Relaxed structures: C2/m Lu2Si2O7(010) on R-3m RbHoSe2(0001)

3 cells of Lu2Si2O7(010) on 6 of RbHoSe2(0001), with [101] along [1-100]; the film is strained by +3.1% and −4.8% in the plane and −0.3% along its normal. The learned potential PET-MAD placed the film on the substrate, for up to three pairs of terminations. DFT then relaxed up to 6 Å on each side of the interface, with the rest of the substrate held and the rest of the film rigid, and the same atoms of each slab alone.

The interface (18 Ho, 30 Lu, 105 O, 18 Rb, 36 Se and 30 Si atoms), relaxed in r2SCAN+rVV10:
237
Lattice="-6.2643 -3.6167 0 6.2643 -10.85 0 0 0 60.48" pbc="T T F"
Rb 2.071 -10.864 7.836
Rb -0.017 -7.248 7.836
Rb -2.105 -3.631 7.836
Se -0.012 -12.063 9.958
Se -2.1 -8.447 9.958
Se 2.098 -8.434 9.953
Se -4.188 -4.83 9.958
Se 0.01 -4.817 9.953
Se -2.079 -1.201 9.953
Ho -0.02 -9.656 11.527
Ho 4.189 -9.64 11.518
Ho -2.108 -6.039 11.527
Ho 2.1 -6.023 11.518
Ho -4.196 -2.423 11.527
Ho 0.012 -2.407 11.518
Se 2.088 -10.85 13.101
Se 0 -7.233 13.101
Se 4.176 -7.233 13.101
Se -2.088 -3.617 13.101
Se 2.088 -3.617 13.101
Se 0 0 13.101
Rb 0 -12.056 15.498
Rb -2.088 -8.439 15.498
Rb 2.088 -8.439 15.498
Rb -4.176 -4.822 15.498
Rb 0 -4.822 15.498
Rb -2.088 -1.206 15.498
Se 0 -9.645 17.896
Se 4.176 -9.645 17.896
Se -2.088 -6.028 17.896
Se 2.088 -6.028 17.896
Se -4.176 -2.411 17.896
Se 0 -2.411 17.896
Ho 2.088 -10.85 19.448
Ho 0 -7.233 19.448
Ho 4.176 -7.233 19.448
Ho -2.088 -3.617 19.448
Ho 2.088 -3.617 19.448
Ho 0 0 19.448
Se 0 -12.056 21
Se -2.088 -8.439 21
Se 2.088 -8.439 21
Se -4.176 -4.822 21
Se 0 -4.822 21
Se -2.088 -1.206 21
Rb 0 -9.645 23.397
Rb 4.176 -9.645 23.397
Rb -2.088 -6.028 23.397
Rb 2.088 -6.028 23.397
Rb -4.176 -2.411 23.397
Rb 0 -2.411 23.397
Se 2.061 -3.614 25.738
Se 2.103 -10.899 25.847
Se 6.193 -10.847 25.81
Se 4.133 -7.303 25.806
Se 0.042 -7.207 25.801
Se -2.046 -3.537 25.814
Ho -2.105 -8.444 27.248
Ho 0.01 -12.092 27.317
Ho 0.035 -4.774 27.337
Ho -4.18 -4.749 27.282
Ho 2.077 -8.48 27.408
Ho -2.087 -1.218 27.501
Se -2.152 -6.009 28.633
Se -0.068 -9.679 28.703
Se -4.2 -2.441 29.004
Se 0.189 -2.319 28.966
Se 3.949 -9.773 29.115
Se 2.116 -6.006 29.061
Rb -0.466 -7.359 30.794
Rb -0.32 -11.818 31.029
Rb -1.603 -3.887 30.951
Lu 2.685 -10.786 31.947
Lu -4.534 -4.996 31.973
Lu 2.3 -6.031 32.052
O 0.937 -9.49 32.218
O -2.771 -6.344 32.2
O 3.762 -7.528 32.343
O 0.64 -4.693 32.297
O -5.854 -3.401 32.298
O -2.303 -1.562 32.271
O -0.945 -7.949 33.36
O 1.683 -12.12 33.467
Si 0.539 -8.62 33.523
Si -2.379 -7.186 33.526
O -3.539 -3.713 33.458
Si 0.579 -13.356 33.628
O 1.444 -7.252 33.601
Si -2.454 -2.451 33.608
O 3.216 -9.778 33.69
O -3.334 -8.504 33.686
Si 4.01 -8.347 33.708
Si 0.385 -3.869 33.664
O 1.204 -2.445 33.673
O -0.704 -12.367 33.831
O -1.155 -3.425 33.752
O 0.568 -9.509 34.898
O -2.398 -6.268 34.878
O 0.587 -4.708 35.041
O -5.668 -3.404 35.01
O -2.451 -1.572 35.001
O 3.771 -7.501 35.072
Lu 2.209 -10.943 35.272
Lu -4.08 -4.886 35.273
Lu 2.182 -6.103 35.357
Lu -0.914 -10.313 36.296
Lu -0.961 -5.489 36.304
Lu -0.937 -0.672 36.29
O -2.566 -8.92 36.647
O 0.677 -6.893 36.647
O 0.714 -2.049 36.646
O 0.731 -11.684 36.653
O 3.67 -10.153 36.651
O -2.614 -4.127 36.653
O -0.233 -13.911 37.981
Si 0.753 -12.638 37.983
O -1.646 -11.546 37.981
Si 3.633 -9.2 37.983
O -0.233 -9.089 37.981
O 2.194 -8.505 37.985
Si -2.632 -7.995 37.983
Si 0.753 -7.816 37.983
O -4.07 -7.299 37.985
O -1.646 -6.723 37.981
O -0.233 -4.266 37.981
Si -2.632 -3.172 37.983
Si 0.753 -2.994 37.983
O -4.07 -2.477 37.985
O -1.646 -1.901 37.981
O 0.668 -11.749 39.348
O 3.716 -10.089 39.349
O -2.548 -8.883 39.349
O 0.668 -6.927 39.348
O -2.548 -4.061 39.349
O 0.668 -2.104 39.348
Lu -0.94 -10.318 39.662
Lu -0.94 -5.495 39.662
Lu -0.94 -0.673 39.662
Lu 2.192 -10.92 40.656
Lu 2.192 -6.098 40.656
Lu -4.073 -4.893 40.656
O 0.579 -9.492 40.977
O 3.803 -7.526 40.975
O -2.461 -6.32 40.975
O 0.579 -4.67 40.977
O -5.685 -3.465 40.977
O -2.461 -1.498 40.975
Si 0.501 -13.42 42.338
O -0.938 -12.724 42.339
O 1.486 -12.149 42.335
O 2.9 -9.691 42.336
Si 0.501 -8.598 42.338
O -3.365 -8.486 42.336
Si 3.885 -8.419 42.337
O -0.938 -7.902 42.339
O 1.486 -7.326 42.335
Si -2.38 -7.213 42.337
O -4.778 -6.121 42.335
Si 0.5 -3.775 42.338
O -3.365 -3.664 42.336
O -0.938 -3.08 42.339
Si -2.379 -2.391 42.337
O 0.584 -9.486 43.703
O 3.8 -7.529 43.702
O -2.464 -6.324 43.702
O 0.584 -4.664 43.703
O -5.68 -3.458 43.703
O -2.464 -1.502 43.702
Lu 2.192 -10.921 44.017
Lu 2.192 -6.098 44.017
Lu -4.072 -4.893 44.017
Lu -0.941 -10.318 45.01
Lu -0.941 -5.495 45.01
Lu -0.941 -0.673 45.01
O 0.671 -11.745 45.329
O 3.711 -10.095 45.331
O -2.553 -8.89 45.331
O 0.671 -6.923 45.329
O -2.553 -4.067 45.331
O 0.671 -2.1 45.329
O -0.233 -13.911 46.69
Si 0.753 -12.638 46.692
O -1.646 -11.546 46.689
Si 3.633 -9.2 46.692
O -0.233 -9.089 46.69
O 2.194 -8.505 46.694
Si -2.632 -7.995 46.692
Si 0.753 -7.816 46.692
O -4.07 -7.299 46.694
O -1.646 -6.723 46.689
O -0.233 -4.266 46.69
Si -2.632 -3.172 46.692
Si 0.753 -2.994 46.692
O -4.07 -2.477 46.694
O -1.646 -1.901 46.689
O 0.694 -11.717 48.031
O 3.688 -10.123 48.03
O -2.576 -8.918 48.03
O 0.694 -6.894 48.031
O -2.576 -4.095 48.03
O 0.694 -2.072 48.031
Lu -0.941 -10.317 48.444
Lu -0.941 -5.495 48.444
Lu -0.941 -0.673 48.444
Lu 2.191 -10.921 49.361
Lu 2.191 -6.099 49.361
Lu -4.073 -4.894 49.361
O 0.538 -9.544 49.828
O 3.845 -7.477 49.826
O -2.42 -6.271 49.826
O 0.538 -4.722 49.828
O -5.727 -3.516 49.828
O -2.42 -1.449 49.826
O -0.941 -12.731 51.124
O 1.451 -12.113 51.058
O 2.929 -9.725 51.058
O -3.336 -8.519 51.058
O -0.941 -7.908 51.124
O 1.451 -7.291 51.058
O -4.814 -6.085 51.058
O -3.336 -3.697 51.058
O -0.941 -3.086 51.124
Si 0.48 -13.444 51.2
Si 0.48 -8.621 51.2
Si 3.904 -8.399 51.2
Si -2.361 -7.193 51.2
Si 0.48 -3.799 51.2
Si -2.36 -2.371 51.2
Lu 2.19 -10.921 52.582
O 0.714 -9.394 52.587
O 3.674 -7.619 52.581
O -2.59 -6.414 52.581
Lu 2.19 -6.099 52.582
Lu -4.074 -4.894 52.582
O 0.714 -4.572 52.587
O -5.551 -3.366 52.587
O -2.59 -1.592 52.581

The strained slab of C2/m Lu2Si2O7(010) alone (30 Lu, 105 O and 30 Si atoms), relaxed in r2SCAN+rVV10:
165
Lattice="-6.2643 -3.6167 0 6.2643 -10.85 0 0 0 33.6" pbc="T T F"
Lu 2.187 -10.921 6.616
O 0.737 -9.403 6.6
O 3.637 -7.617 6.6
O -2.627 -6.411 6.6
Lu 2.187 -6.099 6.616
Lu -4.077 -4.893 6.616
O 0.737 -4.581 6.6
O -5.527 -3.375 6.6
O -2.627 -1.589 6.6
Si 0.478 -13.442 7.981
O -0.945 -12.729 7.975
Si 0.478 -8.62 7.981
Si 3.897 -8.4 7.982
O -0.945 -7.907 7.975
Si -2.368 -7.195 7.982
Si 0.478 -3.797 7.981
O -0.945 -3.085 7.975
Si -2.368 -2.372 7.981
O 1.445 -12.109 8.13
O 2.929 -9.733 8.13
O -3.336 -8.527 8.13
O 1.445 -7.287 8.13
O -4.819 -6.081 8.13
O -3.336 -3.705 8.13
O 0.526 -9.548 9.346
O 3.849 -7.472 9.346
O -2.416 -6.266 9.346
O 0.526 -4.726 9.346
O -5.738 -3.521 9.346
O -2.416 -1.444 9.346
Lu 2.187 -10.921 9.804
Lu 2.187 -6.099 9.804
Lu -4.077 -4.894 9.804
Lu -0.945 -10.318 10.733
Lu -0.945 -5.496 10.733
Lu -0.945 -0.673 10.733
O 0.691 -11.701 11.114
O 3.682 -10.141 11.116
O -2.583 -8.936 11.116
O 0.692 -6.879 11.114
O -2.583 -4.113 11.116
O 0.692 -2.057 11.114
O -0.238 -13.912 12.444
Si 0.747 -12.64 12.446
O -1.651 -11.547 12.444
Si 3.627 -9.202 12.447
O -0.238 -9.09 12.444
O 2.189 -8.506 12.448
Si -2.637 -7.996 12.447
Si 0.748 -7.818 12.446
O -4.075 -7.3 12.448
O -1.651 -6.725 12.444
O -0.238 -4.268 12.444
Si -2.637 -3.174 12.447
Si 0.748 -2.995 12.446
O -4.075 -2.478 12.448
O -1.651 -1.903 12.444
O 0.663 -11.75 13.811
O 3.711 -10.09 13.812
O -2.553 -8.884 13.812
O 0.663 -6.928 13.811
O -2.553 -4.062 13.812
O 0.663 -2.106 13.811
Lu -0.945 -10.319 14.125
Lu -0.945 -5.497 14.125
Lu -0.945 -0.674 14.125
Lu 2.186 -10.922 15.119
Lu 2.186 -6.099 15.119
Lu -4.078 -4.894 15.119
O 0.574 -9.494 15.44
O 3.798 -7.527 15.438
O -2.466 -6.321 15.438
O 0.574 -4.671 15.44
O -5.691 -3.466 15.44
O -2.466 -1.499 15.438
Si 0.495 -13.421 16.801
O -0.943 -12.725 16.802
O 1.481 -12.15 16.798
O 2.894 -9.693 16.799
Si 0.495 -8.599 16.801
O -3.37 -8.487 16.799
Si 3.88 -8.42 16.8
O -0.943 -7.903 16.802
O 1.481 -7.328 16.798
Si -2.385 -7.215 16.8
O -4.783 -6.122 16.798
Si 0.495 -3.777 16.801
O -3.37 -3.665 16.799
O -0.943 -3.081 16.802
Si -2.385 -2.392 16.8
O 0.579 -9.487 18.166
O 3.795 -7.531 18.165
O -2.469 -6.325 18.165
O 0.579 -4.665 18.166
O -5.685 -3.459 18.166
O -2.469 -1.503 18.165
Lu 2.187 -10.922 18.48
Lu 2.187 -6.1 18.48
Lu -4.077 -4.894 18.48
Lu -0.946 -10.319 19.473
Lu -0.946 -5.497 19.473
Lu -0.946 -0.674 19.473
O 0.666 -11.746 19.792
O 3.706 -10.096 19.794
O -2.558 -8.891 19.794
O 0.666 -6.924 19.792
O -2.558 -4.069 19.794
O 0.666 -2.102 19.792
O -0.238 -13.912 21.153
Si 0.747 -12.64 21.155
O -1.651 -11.547 21.152
Si 3.627 -9.202 21.155
O -0.238 -9.09 21.153
O 2.189 -8.506 21.157
Si -2.637 -7.996 21.155
Si 0.748 -7.818 21.155
O -4.075 -7.3 21.157
O -1.651 -6.725 21.152
O -0.238 -4.268 21.153
Si -2.637 -3.174 21.155
Si 0.748 -2.995 21.155
O -4.075 -2.478 21.157
O -1.651 -1.903 21.152
O 0.689 -11.718 22.494
O 3.683 -10.124 22.493
O -2.581 -8.919 22.493
O 0.689 -6.896 22.494
O -2.581 -4.097 22.493
O 0.689 -2.073 22.494
Lu -0.946 -10.319 22.907
Lu -0.946 -5.496 22.907
Lu -0.946 -0.674 22.907
Lu 2.186 -10.923 23.824
Lu 2.186 -6.1 23.824
Lu -4.078 -4.895 23.824
O 0.533 -9.546 24.291
O 3.839 -7.478 24.289
O -2.425 -6.273 24.289
O 0.533 -4.723 24.291
O -5.732 -3.518 24.291
O -2.425 -1.45 24.289
O 1.446 -12.114 25.521
O 2.924 -9.726 25.521
O -3.341 -8.521 25.521
O 1.446 -7.292 25.521
O -4.819 -6.086 25.521
O -3.341 -3.699 25.521
O -0.946 -12.732 25.587
O -0.946 -7.91 25.587
O -0.946 -3.087 25.587
Si 0.475 -13.445 25.663
Si 0.475 -8.623 25.663
Si 3.899 -8.4 25.663
Si -2.366 -7.194 25.663
Si 0.475 -3.8 25.663
Si -2.366 -2.372 25.663
Lu 2.185 -10.923 27.045
O 0.709 -9.395 27.05
O 3.669 -7.621 27.044
O -2.596 -6.415 27.044
Lu 2.185 -6.101 27.045
Lu -4.08 -4.895 27.045
O 0.708 -4.573 27.05
O -5.556 -3.367 27.05
O -2.596 -1.593 27.044
